Relaxed surfaces of CoNi4Be5 (R-3m)

Miller indices refer to the conventional cell with roughly a = 3.7 Å, c = 22.4 Å. A slab's termination, or an adsorbate's site, needn't be the most stable one. Unless it was free, the lattice is the bulk crystal's, which may come from another functional.

A (1 0 -1 10) slab (25 Be, 5 Co and 20 Ni atoms), relaxed in RPBE:
50
Lattice="3.7146 0 0 0 13.1277 0 0 0 21.4886" pbc="T T F"
Be 0 1.318 7.034
Be 0 9.175 7.029
Be 0 11.789 7.021
Co 1.857 2.603 7.08
Be 0 3.907 7.059
Ni 1.857 5.23 7.071
Be 0 6.539 7.067
Ni 1.857 7.869 7.083
Ni 1.857 10.482 7.087
Ni 1.857 13.104 7.072
Be 1.857 1.311 8.863
Ni 0 2.6 8.907
Be 1.857 3.922 8.878
Co 0 5.233 8.877
Be 1.857 6.54 8.897
Ni 0 7.872 8.886
Be 1.857 9.164 8.903
Ni 0 10.488 8.894
Be 1.857 11.799 8.875
Ni 0 13.106 8.892
Be 0 1.298 10.744
Be 0 3.941 10.723
Ni 1.857 5.229 10.747
Be 0 6.554 10.721
Co 1.857 7.862 10.744
Ni 1.857 10.494 10.741
Ni 1.857 13.118 10.733
Ni 1.857 2.606 10.755
Be 0 9.169 10.768
Be 0 11.783 10.766
Be 1.857 1.285 12.626
Ni 0 2.618 12.596
Be 1.857 3.925 12.614
Ni 0 5.236 12.595
Be 1.857 6.56 12.586
Ni 0 7.852 12.603
Be 1.857 9.184 12.592
Co 0 10.491 12.612
Be 1.857 11.802 12.611
Ni 0 13.124 12.582
Ni 1.857 2.62 14.417
Ni 1.857 5.242 14.401
Ni 1.857 7.855 14.406
Be 0 9.184 14.421
Ni 1.857 10.494 14.418
Be 0 11.817 14.43
Co 1.857 13.121 14.409
Be 0 1.278 14.454
Be 0 3.935 14.468
Be 0 6.549 14.459

A (1 0 -1 10) slab with H added as an adsorbate (50 Be, 10 Co, 1 H and 40 Ni atoms), relaxed in RPBE with the first 60 atoms held:
101
Lattice="7.4291 0 0 0 13.1277 0 0 0 21.4886" pbc="T T F"
Be 0 1.318 5.784
Be 3.715 1.318 5.784
Co 1.857 2.603 5.83
Co 5.572 2.603 5.83
Be 0 3.907 5.809
Be 3.715 3.907 5.809
Ni 1.857 5.23 5.821
Ni 5.572 5.23 5.821
Be 0 6.539 5.817
Be 3.715 6.539 5.817
Ni 1.857 7.869 5.833
Ni 5.572 7.869 5.833
Be 0 9.175 5.779
Be 3.715 9.175 5.779
Ni 1.857 10.482 5.837
Ni 5.572 10.482 5.837
Be 0 11.789 5.771
Be 3.715 11.789 5.771
Ni 1.857 13.104 5.822
Ni 5.572 13.104 5.822
Be 1.857 1.311 7.613
Be 5.572 1.311 7.613
Be 1.857 3.922 7.628
Be 5.572 3.922 7.628
Co 0 5.233 7.627
Co 3.715 5.233 7.627
Be 1.857 6.54 7.647
Be 5.572 6.54 7.647
Ni 0 7.872 7.636
Ni 3.715 7.872 7.636
Ni 0 10.488 7.644
Ni 3.715 10.488 7.644
Be 1.857 11.799 7.625
Be 5.572 11.799 7.625
Ni 0 13.106 7.642
Ni 3.715 13.106 7.642
Ni 0 2.6 7.657
Ni 3.715 2.6 7.657
Be 1.857 9.164 7.653
Be 5.572 9.164 7.653
Be 0 1.298 9.494
Be 3.715 1.298 9.494
Ni 1.857 2.606 9.505
Ni 5.572 2.606 9.505
Be 0 3.941 9.473
Be 3.715 3.941 9.473
Ni 1.857 5.229 9.497
Ni 5.572 5.229 9.497
Be 0 6.554 9.471
Be 3.715 6.554 9.471
Co 1.857 7.862 9.494
Co 5.572 7.862 9.494
Be 0 9.169 9.518
Be 3.715 9.169 9.518
Ni 1.857 10.494 9.491
Ni 5.572 10.494 9.491
Be 0 11.783 9.516
Be 3.715 11.783 9.516
Ni 1.857 13.118 9.483
Ni 5.572 13.118 9.483
Ni 0.003 2.627 11.35
Ni 3.708 2.62 11.345
Be 1.859 3.924 11.35
Ni 0.003 5.228 11.345
Ni 3.708 5.235 11.341
Be 1.854 6.544 11.349
Be 5.573 6.555 11.329
Be 1.858 9.184 11.342
Be 5.573 9.186 11.34
Ni 0.004 13.125 11.331
Ni 3.714 13.124 11.33
Be 1.855 1.303 11.389
Be 5.573 1.29 11.369
Be 5.569 3.925 11.362
Ni 0.003 7.851 11.352
Ni 3.715 7.852 11.352
Co 0.001 10.492 11.362
Co 3.716 10.491 11.363
Be 1.858 11.802 11.361
Be 5.573 11.802 11.357
Ni 5.586 5.242 13.136
Co 5.579 13.126 13.148
Co 1.867 0.006 13.156
Be 0.009 1.287 13.202
Be 3.729 1.288 13.202
Ni 5.586 2.623 13.153
Ni 1.881 2.651 13.208
Be 3.755 3.936 13.219
Ni 1.884 5.211 13.182
Be 0.009 6.536 13.206
Be 3.73 6.539 13.21
Ni 1.865 7.843 13.157
Ni 5.58 7.849 13.15
Be 0.004 9.182 13.168
Be 3.726 9.182 13.17
Ni 1.864 10.493 13.166
Ni 5.578 10.495 13.167
Be 0.009 11.823 13.181
Be 3.723 11.821 13.18
Be 0.024 3.94 13.281
H 1.404 3.95 14.201

A (1 0 -1 10) slab with H added as an adsorbate (50 Be, 10 Co, 1 H and 40 Ni atoms), relaxed in RPBE with the first 60 atoms held:
101
Lattice="7.4291 0 0 0 13.1277 0 0 0 21.4886" pbc="T T F"
Be 0 1.318 5.784
Be 3.715 1.318 5.784
Co 1.857 2.603 5.83
Co 5.572 2.603 5.83
Be 0 3.907 5.809
Be 3.715 3.907 5.809
Ni 1.857 5.23 5.821
Ni 5.572 5.23 5.821
Be 0 6.539 5.817
Be 3.715 6.539 5.817
Ni 1.857 7.869 5.833
Ni 5.572 7.869 5.833
Be 0 9.175 5.779
Be 3.715 9.175 5.779
Ni 1.857 10.482 5.837
Ni 5.572 10.482 5.837
Be 0 11.789 5.771
Be 3.715 11.789 5.771
Ni 1.857 13.104 5.822
Ni 5.572 13.104 5.822
Be 1.857 1.311 7.613
Be 5.572 1.311 7.613
Be 1.857 3.922 7.628
Be 5.572 3.922 7.628
Co 0 5.233 7.627
Co 3.715 5.233 7.627
Be 1.857 6.54 7.647
Be 5.572 6.54 7.647
Ni 0 7.872 7.636
Ni 3.715 7.872 7.636
Ni 0 10.488 7.644
Ni 3.715 10.488 7.644
Be 1.857 11.799 7.625
Be 5.572 11.799 7.625
Ni 0 13.106 7.642
Ni 3.715 13.106 7.642
Ni 0 2.6 7.657
Ni 3.715 2.6 7.657
Be 1.857 9.164 7.653
Be 5.572 9.164 7.653
Be 0 1.298 9.494
Be 3.715 1.298 9.494
Ni 1.857 2.606 9.505
Ni 5.572 2.606 9.505
Be 0 3.941 9.473
Be 3.715 3.941 9.473
Ni 1.857 5.229 9.497
Ni 5.572 5.229 9.497
Be 0 6.554 9.471
Be 3.715 6.554 9.471
Co 1.857 7.862 9.494
Co 5.572 7.862 9.494
Be 0 9.169 9.518
Be 3.715 9.169 9.518
Ni 1.857 10.494 9.491
Ni 5.572 10.494 9.491
Be 0 11.783 9.516
Be 3.715 11.783 9.516
Ni 1.857 13.118 9.483
Ni 5.572 13.118 9.483
Ni 0.001 0.004 11.342
Ni 0.001 2.612 11.349
Ni 3.708 2.62 11.341
Ni 0.001 5.236 11.343
Ni 3.714 5.238 11.342
Be 1.856 6.559 11.338
Be 5.572 6.562 11.333
Be 1.856 9.185 11.343
Be 5.57 9.183 11.338
Be 5.572 11.804 11.35
Ni 3.708 13.122 11.329
Be 1.861 1.285 11.375
Be 5.565 1.288 11.37
Be 1.853 3.913 11.375
Be 5.572 3.921 11.359
Ni 0 7.852 11.353
Ni 3.714 7.852 11.353
Co 3.714 10.49 11.359
Co 7.428 10.492 11.363
Be 1.851 11.811 11.363
Ni 5.577 5.239 13.148
Co 5.573 13.117 13.142
Co 1.877 0.021 13.196
Be 3.737 1.283 13.2
Ni 1.88 2.604 13.201
Ni 5.579 2.615 13.152
Be 0.001 3.928 13.219
Be 3.726 3.932 13.218
Ni 1.86 5.232 13.155
Be 0.002 6.547 13.208
Be 3.721 6.546 13.209
Ni 1.861 7.857 13.155
Ni 5.576 7.855 13.155
Be 0.008 9.188 13.174
Be 3.717 9.187 13.172
Ni 1.863 10.51 13.164
Ni 5.576 10.497 13.161
Be 0.006 11.827 13.184
Be 3.721 11.819 13.177
Be 0.026 1.279 13.269
H 1.38 1.291 14.181

A (1 0 -1 10) slab with H added as an adsorbate (50 Be, 10 Co, 1 H and 40 Ni atoms), relaxed in RPBE with the first 60 atoms held:
101
Lattice="7.4291 0 0 0 13.1277 0 0 0 21.4886" pbc="T T F"
Be 0 1.318 5.784
Be 3.715 1.318 5.784
Co 1.857 2.603 5.83
Co 5.572 2.603 5.83
Be 0 3.907 5.809
Be 3.715 3.907 5.809
Ni 1.857 5.23 5.821
Ni 5.572 5.23 5.821
Be 0 6.539 5.817
Be 3.715 6.539 5.817
Ni 1.857 7.869 5.833
Ni 5.572 7.869 5.833
Be 0 9.175 5.779
Be 3.715 9.175 5.779
Ni 1.857 10.482 5.837
Ni 5.572 10.482 5.837
Be 0 11.789 5.771
Be 3.715 11.789 5.771
Ni 1.857 13.104 5.822
Ni 5.572 13.104 5.822
Be 1.857 1.311 7.613
Be 5.572 1.311 7.613
Be 1.857 3.922 7.628
Be 5.572 3.922 7.628
Co 0 5.233 7.627
Co 3.715 5.233 7.627
Be 1.857 6.54 7.647
Be 5.572 6.54 7.647
Ni 0 7.872 7.636
Ni 3.715 7.872 7.636
Ni 0 10.488 7.644
Ni 3.715 10.488 7.644
Be 1.857 11.799 7.625
Be 5.572 11.799 7.625
Ni 0 13.106 7.642
Ni 3.715 13.106 7.642
Ni 0 2.6 7.657
Ni 3.715 2.6 7.657
Be 1.857 9.164 7.653
Be 5.572 9.164 7.653
Be 0 1.298 9.494
Be 3.715 1.298 9.494
Ni 1.857 2.606 9.505
Ni 5.572 2.606 9.505
Be 0 3.941 9.473
Be 3.715 3.941 9.473
Ni 1.857 5.229 9.497
Ni 5.572 5.229 9.497
Be 0 6.554 9.471
Be 3.715 6.554 9.471
Co 1.857 7.862 9.494
Co 5.572 7.862 9.494
Be 0 9.169 9.518
Be 3.715 9.169 9.518
Ni 1.857 10.494 9.491
Ni 5.572 10.494 9.491
Be 0 11.783 9.516
Be 3.715 11.783 9.516
Ni 1.857 13.118 9.483
Ni 5.572 13.118 9.483
Ni 0.001 2.617 11.346
Ni 3.716 2.618 11.346
Ni 0.003 5.235 11.344
Ni 3.714 5.234 11.344
Be 5.572 6.566 11.329
Be 1.86 9.187 11.337
Be 5.564 9.18 11.336
Ni 0.004 13.122 11.331
Ni 3.711 13.124 11.33
Be 1.857 1.287 11.378
Be 5.572 1.285 11.373
Be 1.857 3.925 11.366
Be 5.573 3.923 11.363
Be 1.854 6.578 11.35
Ni 0.003 7.86 11.358
Ni 3.706 7.852 11.35
Co 3.711 10.491 11.359
Co 7.428 10.485 11.369
Be 1.853 11.773 11.382
Be 5.571 11.802 11.351
Ni 5.578 5.25 13.146
Ni 5.58 7.855 13.138
Co 5.577 13.114 13.148
Be 0.01 1.272 13.206
Be 3.719 1.276 13.204
Ni 1.862 2.621 13.168
Ni 5.578 2.618 13.168
Be 0.001 3.938 13.215
Be 3.727 3.938 13.217
Ni 1.863 5.256 13.153
Be 0.007 6.561 13.211
Be 3.725 6.557 13.211
Ni 1.882 7.883 13.197
Be 0.036 9.175 13.246
Be 3.736 9.182 13.177
Ni 1.876 10.46 13.224
Ni 5.583 10.492 13.152
Be 0.011 11.812 13.18
Be 3.721 11.809 13.173
Co 1.865 13.11 13.155
H 1.387 9.148 14.209

A (1 0 -1 10) slab with N added as an adsorbate (50 Be, 10 Co, 1 N and 40 Ni atoms), relaxed in RPBE with the first 60 atoms held:
101
Lattice="7.4291 0 0 0 13.1277 0 0 0 21.4886" pbc="T T F"
Be 0 1.318 5.784
Be 3.715 1.318 5.784
Co 1.857 2.603 5.83
Co 5.572 2.603 5.83
Be 0 3.907 5.809
Be 3.715 3.907 5.809
Ni 1.857 5.23 5.821
Ni 5.572 5.23 5.821
Be 0 6.539 5.817
Be 3.715 6.539 5.817
Ni 1.857 7.869 5.833
Ni 5.572 7.869 5.833
Be 0 9.175 5.779
Be 3.715 9.175 5.779
Ni 1.857 10.482 5.837
Ni 5.572 10.482 5.837
Be 0 11.789 5.771
Be 3.715 11.789 5.771
Ni 1.857 13.104 5.822
Ni 5.572 13.104 5.822
Be 1.857 1.311 7.613
Be 5.572 1.311 7.613
Be 1.857 3.922 7.628
Be 5.572 3.922 7.628
Co 0 5.233 7.627
Co 3.715 5.233 7.627
Be 1.857 6.54 7.647
Be 5.572 6.54 7.647
Ni 0 7.872 7.636
Ni 3.715 7.872 7.636
Ni 0 10.488 7.644
Ni 3.715 10.488 7.644
Be 1.857 11.799 7.625
Be 5.572 11.799 7.625
Ni 0 13.106 7.642
Ni 3.715 13.106 7.642
Ni 0 2.6 7.657
Ni 3.715 2.6 7.657
Be 1.857 9.164 7.653
Be 5.572 9.164 7.653
Be 0 1.298 9.494
Be 3.715 1.298 9.494
Ni 1.857 2.606 9.505
Ni 5.572 2.606 9.505
Be 0 3.941 9.473
Be 3.715 3.941 9.473
Ni 1.857 5.229 9.497
Ni 5.572 5.229 9.497
Be 0 6.554 9.471
Be 3.715 6.554 9.471
Co 1.857 7.862 9.494
Co 5.572 7.862 9.494
Be 0 9.169 9.518
Be 3.715 9.169 9.518
Ni 1.857 10.494 9.491
Ni 5.572 10.494 9.491
Be 0 11.783 9.516
Be 3.715 11.783 9.516
Ni 1.857 13.118 9.483
Ni 5.572 13.118 9.483
Ni 3.715 2.623 11.338
Be 1.857 3.936 11.349
Be 5.572 3.936 11.349
Ni 0 5.239 11.34
Ni 3.715 5.244 11.338
Be 1.853 6.56 11.332
Be 5.576 6.56 11.332
Ni 0 7.849 11.349
Ni 3.715 7.842 11.345
Be 1.859 9.176 11.33
Be 5.57 9.176 11.33
Ni 0 13.122 11.322
Be 1.861 1.288 11.375
Be 5.568 1.288 11.375
Ni 0 2.62 11.356
Co 0 10.482 11.369
Co 3.715 10.488 11.354
Be 1.861 11.8 11.364
Be 5.569 11.8 11.364
Ni 3.715 13.124 11.366
Ni 1.916 2.664 13.143
Ni 5.514 2.664 13.143
Ni 1.853 5.254 13.147
Ni 5.576 5.254 13.147
Ni 1.914 10.45 13.146
Ni 5.515 10.45 13.146
Co 1.752 0.002 13.174
Co 5.677 0.002 13.174
Be 3.715 1.229 13.213
Be 0 3.928 13.221
Be 3.715 3.993 13.227
Be 0 6.548 13.21
Be 3.715 6.548 13.22
Ni 1.854 7.845 13.152
Ni 5.575 7.845 13.152
Be 3.715 9.132 13.172
Be 0 9.188 13.173
Be 3.715 11.874 13.188
Be 0 11.598 13.33
Be 0 1.533 13.395
N 0 13.12 13.861

A (1 0 -1 10) slab with N added as an adsorbate (50 Be, 10 Co, 1 N and 40 Ni atoms), relaxed in RPBE with the first 60 atoms held:
101
Lattice="7.4291 0 0 0 13.1277 0 0 0 21.4886" pbc="T T F"
Be 0 1.318 5.784
Be 3.715 1.318 5.784
Co 1.857 2.603 5.83
Co 5.572 2.603 5.83
Be 0 3.907 5.809
Be 3.715 3.907 5.809
Ni 1.857 5.23 5.821
Ni 5.572 5.23 5.821
Be 0 6.539 5.817
Be 3.715 6.539 5.817
Ni 1.857 7.869 5.833
Ni 5.572 7.869 5.833
Be 0 9.175 5.779
Be 3.715 9.175 5.779
Ni 1.857 10.482 5.837
Ni 5.572 10.482 5.837
Be 0 11.789 5.771
Be 3.715 11.789 5.771
Ni 1.857 13.104 5.822
Ni 5.572 13.104 5.822
Be 1.857 1.311 7.613
Be 5.572 1.311 7.613
Be 1.857 3.922 7.628
Be 5.572 3.922 7.628
Co 0 5.233 7.627
Co 3.715 5.233 7.627
Be 1.857 6.54 7.647
Be 5.572 6.54 7.647
Ni 0 7.872 7.636
Ni 3.715 7.872 7.636
Ni 0 10.488 7.644
Ni 3.715 10.488 7.644
Be 1.857 11.799 7.625
Be 5.572 11.799 7.625
Ni 0 13.106 7.642
Ni 3.715 13.106 7.642
Ni 0 2.6 7.657
Ni 3.715 2.6 7.657
Be 1.857 9.164 7.653
Be 5.572 9.164 7.653
Be 0 1.298 9.494
Be 3.715 1.298 9.494
Ni 1.857 2.606 9.505
Ni 5.572 2.606 9.505
Be 0 3.941 9.473
Be 3.715 3.941 9.473
Ni 1.857 5.229 9.497
Ni 5.572 5.229 9.497
Be 0 6.554 9.471
Be 3.715 6.554 9.471
Co 1.857 7.862 9.494
Co 5.572 7.862 9.494
Be 0 9.169 9.518
Be 3.715 9.169 9.518
Ni 1.857 10.494 9.491
Ni 5.572 10.494 9.491
Be 0 11.783 9.516
Be 3.715 11.783 9.516
Ni 1.857 13.118 9.483
Ni 5.572 13.118 9.483
Ni 3.715 0.004 11.326
Ni 0 2.613 11.343
Ni 3.715 2.609 11.337
Be 1.855 3.909 11.349
Be 5.574 3.909 11.349
Ni 3.715 5.225 11.338
Be 1.864 6.557 11.327
Be 5.566 6.557 11.327
Be 1.864 9.19 11.335
Be 5.565 9.19 11.335
Be 1.856 11.813 11.347
Be 5.573 11.813 11.347
Ni 0 13.126 11.331
Be 1.854 1.285 11.369
Be 5.575 1.285 11.369
Ni 0 5.239 11.367
Ni 3.715 7.85 11.384
Ni 0 7.853 11.361
Co 0 10.496 11.377
Co 3.715 10.501 11.352
Ni 1.913 5.192 13.128
Ni 5.516 5.192 13.128
Ni 1.914 10.54 13.144
Ni 5.515 10.54 13.144
Co 1.851 0.005 13.157
Co 5.578 0.005 13.157
Be 0 1.281 13.206
Be 3.715 1.277 13.208
Ni 1.853 2.602 13.163
Ni 5.576 2.602 13.163
Be 0 3.935 13.219
Be 3.715 3.872 13.216
Be 3.715 6.589 13.204
Ni 1.815 7.848 13.158
Ni 5.614 7.848 13.158
Be 3.715 9.14 13.169
Be 0 11.81 13.183
Be 3.715 11.871 13.178
Be 0 9.363 13.338
Be 0 6.337 13.432
N 0 7.863 13.85

A (11-20) slab (25 Be, 5 Co and 20 Ni atoms), relaxed in RPBE:
50
Lattice="6.4338 0 0 2.1446 7.5732 0 0 0 21.4491" pbc="T T F"
Be 2.137 0.754 7.035
Ni 4.3 1.52 7.048
Be 6.448 2.249 7.009
Be 4.289 3.787 7.007
Be 2.13 5.324 7.009
Ni 4.278 6.053 7.048
Be 6.442 6.819 7.035
Co 0 0 7.069
Ni 2.147 3.036 7.055
Ni 6.431 4.537 7.055
Co 3.217 0 8.853
Be 5.359 0.742 8.871
Ni 1.065 1.525 8.88
Be 3.213 2.249 8.855
Ni 5.361 3.039 8.867
Be 1.072 3.787 8.857
Ni 3.217 4.534 8.867
Be 5.365 5.324 8.855
Ni 7.513 6.048 8.88
Be 3.219 6.831 8.871
Co 0 0 10.725
Be 2.149 0.736 10.725
Ni 4.282 1.523 10.725
Be 6.424 2.254 10.725
Ni 2.141 3.032 10.725
Be 4.289 3.787 10.725
Ni 6.437 4.541 10.725
Be 2.154 5.319 10.725
Ni 4.297 6.05 10.725
Be 6.43 6.837 10.725
Co 3.217 0 12.596
Be 5.359 0.742 12.579
Ni 1.065 1.525 12.569
Be 3.213 2.249 12.594
Ni 5.361 3.039 12.582
Be 1.072 3.787 12.592
Ni 3.217 4.534 12.582
Be 5.365 5.324 12.594
Ni 7.513 6.048 12.569
Be 3.219 6.831 12.579
Co 0 0 14.381
Be 2.137 0.754 14.414
Ni 4.3 1.52 14.401
Be 6.448 2.249 14.44
Ni 2.147 3.036 14.394
Be 4.289 3.787 14.442
Ni 6.431 4.537 14.394
Be 2.13 5.324 14.44
Ni 4.278 6.053 14.401
Be 6.442 6.819 14.414

A (11-20) slab with H added as an adsorbate (25 Be, 5 Co, 1 H and 20 Ni atoms), relaxed in RPBE with the first 30 atoms held:
51
Lattice="6.4338 0 0 2.1446 7.5732 0 0 0 21.4491" pbc="T T F"
Co 0 0 5.819
Be 2.137 0.754 5.785
Ni 4.3 1.52 5.798
Be 6.448 2.249 5.759
Ni 2.147 3.036 5.805
Be 4.289 3.787 5.757
Ni 6.431 4.537 5.805
Be 2.13 5.324 5.759
Ni 4.278 6.053 5.798
Be 6.442 6.819 5.785
Co 3.217 0 7.603
Be 5.359 0.742 7.621
Ni 1.065 1.525 7.63
Be 3.213 2.249 7.605
Ni 5.361 3.039 7.617
Be 1.072 3.787 7.607
Ni 3.217 4.534 7.617
Be 5.365 5.324 7.605
Ni 7.513 6.048 7.63
Be 3.219 6.831 7.621
Co 0 0 9.475
Be 2.149 0.736 9.475
Ni 4.282 1.523 9.475
Be 6.424 2.254 9.475
Ni 2.141 3.032 9.475
Be 4.289 3.787 9.475
Ni 6.437 4.541 9.475
Be 2.154 5.319 9.475
Ni 4.297 6.05 9.475
Be 6.43 6.837 9.475
Be 5.356 0.733 11.326
Ni 1.057 1.53 11.328
Ni 5.364 3.029 11.336
Be 1.074 3.79 11.342
Ni 3.22 4.534 11.321
Be 5.368 5.317 11.344
Ni 7.514 6.05 11.313
Be 3.207 6.841 11.327
Co 5.356 7.569 11.343
Be 3.222 2.238 11.361
Ni 2.151 3.038 13.14
Ni 6.427 4.525 13.132
Ni 4.254 6.052 13.138
Be 2.124 0.754 13.164
Ni 4.3 1.486 13.182
Be 4.29 3.777 13.186
Be 2.118 5.316 13.181
Be 6.425 6.794 13.16
Co 8.547 7.564 13.166
Be 6.44 2.224 13.258
H 5.664 1.121 14.176

A (11-20) slab with H added as an adsorbate (25 Be, 5 Co, 1 H and 20 Ni atoms), relaxed in RPBE with the first 30 atoms held:
51
Lattice="6.4338 0 0 2.1446 7.5732 0 0 0 21.4491" pbc="T T F"
Co 0 0 5.819
Be 2.137 0.754 5.785
Ni 4.3 1.52 5.798
Be 6.448 2.249 5.759
Ni 2.147 3.036 5.805
Be 4.289 3.787 5.757
Ni 6.431 4.537 5.805
Be 2.13 5.324 5.759
Ni 4.278 6.053 5.798
Be 6.442 6.819 5.785
Co 3.217 0 7.603
Be 5.359 0.742 7.621
Ni 1.065 1.525 7.63
Be 3.213 2.249 7.605
Ni 5.361 3.039 7.617
Be 1.072 3.787 7.607
Ni 3.217 4.534 7.617
Be 5.365 5.324 7.605
Ni 7.513 6.048 7.63
Be 3.219 6.831 7.621
Co 0 0 9.475
Be 2.149 0.736 9.475
Ni 4.282 1.523 9.475
Be 6.424 2.254 9.475
Ni 2.141 3.032 9.475
Be 4.289 3.787 9.475
Ni 6.437 4.541 9.475
Be 2.154 5.319 9.475
Ni 4.297 6.05 9.475
Be 6.43 6.837 9.475
Co 3.219 0.003 11.331
Be 5.345 0.754 11.344
Ni 1.062 1.524 11.324
Be 3.21 2.242 11.337
Ni 5.353 3.043 11.337
Ni 3.223 4.526 11.337
Be 5.37 5.327 11.342
Ni 7.517 6.05 11.309
Be 3.219 6.829 11.332
Be 1.085 3.779 11.36
Ni 6.434 4.531 13.136
Ni 4.276 6.036 13.136
Be 6.429 6.812 13.145
Co 8.555 7.565 13.128
Be 2.118 0.72 13.153
Ni 4.26 1.513 13.197
Be 6.428 2.247 13.191
Ni 2.152 2.992 13.185
Be 2.13 5.309 13.18
Be 4.274 3.755 13.264
H 3.49 2.654 14.194

A (11-20) slab with H added as an adsorbate (25 Be, 5 Co, 1 H and 20 Ni atoms), relaxed in RPBE with the first 30 atoms held:
51
Lattice="6.4338 0 0 2.1446 7.5732 0 0 0 21.4491" pbc="T T F"
Co 0 0 5.819
Be 2.137 0.754 5.785
Ni 4.3 1.52 5.798
Be 6.448 2.249 5.759
Ni 2.147 3.036 5.805
Be 4.289 3.787 5.757
Ni 6.431 4.537 5.805
Be 2.13 5.324 5.759
Ni 4.278 6.053 5.798
Be 6.442 6.819 5.785
Co 3.217 0 7.603
Be 5.359 0.742 7.621
Ni 1.065 1.525 7.63
Be 3.213 2.249 7.605
Ni 5.361 3.039 7.617
Be 1.072 3.787 7.607
Ni 3.217 4.534 7.617
Be 5.365 5.324 7.605
Ni 7.513 6.048 7.63
Be 3.219 6.831 7.621
Co 0 0 9.475
Be 2.149 0.736 9.475
Ni 4.282 1.523 9.475
Be 6.424 2.254 9.475
Ni 2.141 3.032 9.475
Be 4.289 3.787 9.475
Ni 6.437 4.541 9.475
Be 2.154 5.319 9.475
Ni 4.297 6.05 9.475
Be 6.43 6.837 9.475
Co 3.223 0.002 11.333
Be 5.366 0.739 11.332
Ni 1.068 1.532 11.315
Ni 5.359 3.039 11.333
Be 7.502 3.785 11.335
Ni 3.209 4.541 11.336
Ni 7.519 6.042 11.326
Be 3.223 6.84 11.324
Be 3.201 2.264 11.358
Be 5.38 5.316 11.359
Be 2.132 0.741 13.144
Ni 4.283 1.512 13.147
Ni 4.276 6.046 13.138
Co 2.141 7.554 13.12
Be 6.428 2.22 13.184
Ni 2.105 3.028 13.186
Be 4.27 3.782 13.192
Ni 6.435 4.492 13.189
Be 6.433 6.804 13.151
Be 2.108 5.284 13.265
H 1.332 4.158 14.192

A (11-20) slab with H added as an adsorbate (25 Be, 5 Co, 1 H and 20 Ni atoms), relaxed in RPBE with the first 30 atoms held:
51
Lattice="6.4338 0 0 2.1446 7.5732 0 0 0 21.4491" pbc="T T F"
Co 0 0 5.819
Be 2.137 0.754 5.785
Ni 4.3 1.52 5.798
Be 6.448 2.249 5.759
Ni 2.147 3.036 5.805
Be 4.289 3.787 5.757
Ni 6.431 4.537 5.805
Be 2.13 5.324 5.759
Ni 4.278 6.053 5.798
Be 6.442 6.819 5.785
Co 3.217 0 7.603
Be 5.359 0.742 7.621
Ni 1.065 1.525 7.63
Be 3.213 2.249 7.605
Ni 5.361 3.039 7.617
Be 1.072 3.787 7.607
Ni 3.217 4.534 7.617
Be 5.365 5.324 7.605
Ni 7.513 6.048 7.63
Be 3.219 6.831 7.621
Co 0 0 9.475
Be 2.149 0.736 9.475
Ni 4.282 1.523 9.475
Be 6.424 2.254 9.475
Ni 2.141 3.032 9.475
Be 4.289 3.787 9.475
Ni 6.437 4.541 9.475
Be 2.154 5.319 9.475
Ni 4.297 6.05 9.475
Be 6.43 6.837 9.475
Be 5.352 0.738 11.319
Ni 1.066 1.529 11.317
Be 3.217 2.256 11.338
Ni 5.371 3.022 11.346
Be 1.079 3.789 11.333
Ni 3.227 4.543 11.315
Be 5.369 5.317 11.346
Ni 7.509 6.048 11.323
Be 3.21 6.832 11.321
Co 5.34 7.572 11.363
Ni 4.251 1.486 13.145
Ni 2.156 3.05 13.115
Ni 6.432 4.491 13.143
Ni 4.263 6.021 13.144
Co 8.534 7.528 13.128
Be 2.027 0.747 13.239
Be 4.29 3.759 13.186
Be 2.121 5.305 13.188
Be 6.415 6.78 13.174
Be 6.461 2.149 13.265
H 0.597 0.842 14.265

A (11-20) slab with N added as an adsorbate (25 Be, 5 Co, 1 N and 20 Ni atoms), relaxed in RPBE with the first 30 atoms held:
51
Lattice="6.4338 0 0 2.1446 7.5732 0 0 0 21.4491" pbc="T T F"
Co 0 0 5.819
Be 2.137 0.754 5.785
Ni 4.3 1.52 5.798
Be 6.448 2.249 5.759
Ni 2.147 3.036 5.805
Be 4.289 3.787 5.757
Ni 6.431 4.537 5.805
Be 2.13 5.324 5.759
Ni 4.278 6.053 5.798
Be 6.442 6.819 5.785
Co 3.217 0 7.603
Be 5.359 0.742 7.621
Ni 1.065 1.525 7.63
Be 3.213 2.249 7.605
Ni 5.361 3.039 7.617
Be 1.072 3.787 7.607
Ni 3.217 4.534 7.617
Be 5.365 5.324 7.605
Ni 7.513 6.048 7.63
Be 3.219 6.831 7.621
Co 0 0 9.475
Be 2.149 0.736 9.475
Ni 4.282 1.523 9.475
Be 6.424 2.254 9.475
Ni 2.141 3.032 9.475
Be 4.289 3.787 9.475
Ni 6.437 4.541 9.475
Be 2.154 5.319 9.475
Ni 4.297 6.05 9.475
Be 6.43 6.837 9.475
Be 5.367 0.73 11.306
Ni 1.065 1.527 11.325
Be 3.209 2.251 11.319
Ni 5.37 3.038 11.335
Be 7.503 3.798 11.338
Be 5.362 5.32 11.307
Ni 7.524 6.065 11.326
Be 3.212 6.826 11.329
Co 5.357 7.566 11.344
Ni 3.2 4.514 11.351
Co 0.042 0.067 13.143
Ni 4.307 1.525 13.078
Ni 6.414 4.604 13.109
Ni 4.3 6.003 13.115
Ni 2.104 3.003 13.161
Be 4.28 3.76 13.19
Be 2.131 5.351 13.181
Be 6.475 6.854 13.162
Be 2.298 0.64 13.329
Be 6.285 2.41 13.423
N 1.068 1.493 13.859
